Relaxed structures: MoNi9Al2

The amount of Mn in MoNi9Al2 was varied, by putting it in place of one Ni atom (site 4 of 4) in cells of 24 and 12 atoms. In each cell the atoms and the lattice relaxed.

MoNi9Al2 (P4/mmm), relaxed in HSE06:
{"group": "P4/mmm", "cell": {"a": 3.547, "c": 10.585}, "sites": [["Al", "2g", 0, 0, 0.341], ["Mo", "1a", 0, 0, 0], ["Ni", "1c", 0.5, 0.5, 0], ["Ni", "2e", 0, 0.5, 0.5], ["Ni", "2h", 0.5, 0.5, 0.3337], ["Ni", "4i", 0, 0.5, 0.166]]}

Mn substituting for Ni (site 4 of 4) in MoNi9Al2 (P4/mmm), 5.56% Mn, spin-polarized, relaxed in PBEsol:
24
Lattice="-3.5704 3.5469 0 -3.5704 -3.5469 0 3.5704 0 10.5436" pbc="T T T"
Mo -3.57 -3.515 0.01
Mo -3.57 -0.032 0.01
Mn -3.57 -1.773 1.724
Ni -5.356 0 1.769
Ni -1.785 0 1.769
Ni -3.57 1.773 1.76
Ni -1.813 -1.773 3.529
Ni -1.758 1.773 3.529
Al -3.57 0.032 3.582
Al 0 -0.032 3.582
Ni -3.57 -1.773 5.266
Ni 0 -1.773 5.291
Ni -1.785 0 5.272
Ni 1.785 0 5.272
Ni -1.784 -1.773 7.017
Al -3.57 -0.012 6.978
Al 0 0.012 6.978
Ni -1.787 1.773 7.017
Ni 0 -1.773 8.769
Ni -1.785 0 8.777
Ni 1.785 0 8.777
Ni 0 1.773 8.764
Ni -1.764 1.773 10.54
Ni 1.764 1.773 10.54

Mn substituting for Ni (site 4 of 4) in MoNi9Al2 (P4/mmm), 11.1% Mn, spin-polarized, relaxed in PBEsol:
12
Lattice="3.5837 0 0 0 3.5378 0 0 0 10.5911" pbc="T T T"
Ni 1.792 1.769 0.003
Mn 0 1.769 1.743
Ni 1.792 0 1.783
Al 0 0 3.619
Ni 1.792 1.769 3.555
Ni 1.792 0 5.303
Ni 0 1.769 5.313
Al 0 0 7.013
Ni 1.792 1.769 7.048
Ni 1.792 0 8.803
Ni 0 1.769 8.786
Mo 0 0 10.577
